Relaxed structures from a DFT study of the reaction N-H* + HfCp(NMe2)3 → N-Hf(NMe2)3* + CpH (first ligand exchange) on β-Si3N4(0001) with 6.0 NH2 and 6.0 NH per nm²

They can include metastable forms and reference structures, such as a clean host or a free molecule. Learned potentials proposed many of the starting structures, and made any amorphous part.

A slab (C6H62HfN72Si45), relaxed in r2SCAN+rVV10 with the first 60 atoms held:
186
Lattice="13.1581 0 0 -6.5791 11.3953 0 0 0 30" pbc="T T F"
H 10.907 0.976 6
H 6.859 1.361 6
H 1.971 1.461 6
H 4.328 4.775 6
H 0.28 5.159 6
H 8.55 5.26 6
H -2.251 8.573 6
H 6.859 8.958 6
H 1.971 9.058 6
H 4.546 1.866 6.36
H -0.657 2.727 6.36
H 9.268 3.005 6.359
H -2.033 5.664 6.36
H 5.922 6.525 6.36
H 2.69 6.803 6.359
H 4.546 9.463 6.36
H -0.657 10.323 6.36
H -3.89 10.602 6.359
N 8.772 0 7.197
Si 10.487 0.212 7.197
Si 7.731 1.378 7.197
Si 1.52 2.207 7.197
N -0.203 2.392 7.197
N 4.609 2.426 7.197
N 8.752 2.779 7.197
N 2.193 3.798 7.197
Si 3.908 4.011 7.197
Si 1.152 5.177 7.197
Si 8.099 6.006 7.197
N -1.97 6.225 7.197
N 6.376 6.19 7.197
N 2.173 6.577 7.197
N -4.386 7.597 7.197
Si -2.672 7.809 7.197
Si 7.731 8.975 7.197
Si 1.52 9.804 7.197
N -0.203 9.989 7.197
N 4.609 10.023 7.197
N -4.406 10.375 7.197
N 4.386 0 8.649
N 10.985 1.02 8.649
N 1.97 1.372 8.649
N 6.782 1.406 8.649
Si 5.059 1.591 8.649
Si -1.152 2.42 8.649
Si 9.251 3.586 8.649
N -2.193 3.798 8.649
N 4.406 4.818 8.649
N 0.203 5.205 8.649
N 8.549 5.171 8.649
Si -1.52 5.39 8.649
Si 5.427 6.218 8.649
Si 2.672 7.384 8.649
N 4.386 7.597 8.649
N -2.173 8.617 8.649
N 1.97 8.969 8.649
N 6.782 9.003 8.649
Si 5.059 9.188 8.649
Si -1.152 10.017 8.649
Si -3.908 11.183 8.649
Si 10.492 0.199 10.101
Si 7.739 1.39 10.1
Si 1.506 2.208 10.102
N -0.218 2.392 10.094
N 4.614 2.412 10.092
N 8.761 2.792 10.093
N 2.193 3.799 10.133
Si 3.914 3.998 10.1
Si 1.16 5.191 10.103
Si 8.085 6.007 10.102
N -1.96 6.212 10.095
N 6.36 6.19 10.095
N 2.182 6.593 10.098
N -4.387 7.597 10.13
Si -2.665 7.797 10.102
Si 7.736 8.987 10.102
Si 1.505 9.802 10.11
N -0.22 9.987 10.095
N 4.615 10.008 10.096
N -4.402 10.389 10.094
N 2.192 11.394 10.13
Si 5.072 1.581 11.549
N 10.992 1 11.553
N 1.948 1.376 11.558
N 6.792 1.426 11.553
Si -1.162 2.405 11.556
Si 9.253 3.604 11.551
N -2.187 3.799 11.642
N 4.414 4.796 11.556
N 0.221 5.223 11.561
N 8.533 5.175 11.555
Si -1.5 5.385 11.555
Si 5.416 6.206 11.556
Si 2.664 7.406 11.561
N -2.169 8.598 11.557
N 1.942 8.974 11.573
N 6.793 9.017 11.559
Si 5.073 9.183 11.558
Si -1.167 10.006 11.553
Si -3.916 11.198 11.555
N -2.199 11.393 11.639
N 4.385 7.596 11.653
N -0.16 2.416 12.941
N 4.553 2.434 12.934
N 8.769 2.726 12.929
N -2.016 6.247 12.936
N 6.424 6.222 12.937
N 2.192 6.515 12.947
N -0.168 10.035 12.933
N 4.554 10.049 12.94
N -4.404 10.321 12.939
Si 10.47 0.231 13.016
Si 7.729 1.373 13.008
Si 1.533 2.205 13.023
Si 3.901 4.01 13.012
Si 1.148 5.157 13.025
Si 8.119 6.006 13.019
Si -2.679 7.819 13.019
Si 7.725 8.959 13.02
Si 1.524 9.813 13.051
N 8.767 0.007 13.171
N 2.195 3.794 13.187
N -4.385 7.596 13.185
H 4.128 1.802 13.611
H 9.528 2.667 13.608
H -0.51 3.079 13.631
H -2.428 5.614 13.621
H 2.974 6.433 13.598
H 6.085 6.899 13.619
H 4.164 9.418 13.637
H -3.647 10.279 13.621
H -0.535 10.672 13.637
H 1.738 7.986 14.332
N 10.882 1.127 14.431
N 2.095 1.373 14.431
N 6.752 1.364 14.439
N 4.368 4.899 14.418
N 0.149 5.098 14.433
N 8.678 5.173 14.426
N -2.235 8.706 14.434
N 6.722 8.898 14.431
H 6.065 2.106 14.493
H 5.352 5.108 14.515
N 1.944 8.98 14.497
H 1.78 0.424 14.567
H 11.86 1.311 14.604
H 8.384 4.215 14.553
H -0.516 5.845 14.57
H -1.252 8.875 14.597
H 6.078 9.665 14.568
H 10.417 0.742 15.247
H 7.332 1.365 15.271
H 2.031 1.91 15.285
H 3.987 4.528 15.277
H 0.638 4.875 15.289
H 8.622 5.701 15.284
H -2.683 8.372 15.276
H 7.224 8.684 15.283
H 2.724 6.386 15.969
H -0.528 11.108 16.042
Hf 1.929 9.366 16.518
H -1.863 10.144 16.656
C -0.879 10.556 16.919
H 11.554 0.343 16.981
C 3.033 6.484 17.011
H 4.771 9.983 17.039
H 9.431 1.785 17.066
H 4.107 6.248 17.053
N 2.959 11.059 17.075
N 0.055 9.518 17.309
H 7.905 0.942 17.409
C 4.366 10.93 17.413
N 2.761 7.813 17.502
C 8.987 0.909 17.566
H 2.504 5.718 17.602
H -1.038 11.281 17.734
H -1.419 8.198 18.055
C -0.492 8.702 18.373
H 4.528 10.955 18.503
H 9.16 1.033 18.647
H 0.219 7.932 18.678
C 3.161 7.987 18.883
H 4.241 7.829 19.019
H 2.927 8.999 19.231
H -0.745 9.306 19.258
H 2.637 7.282 19.546
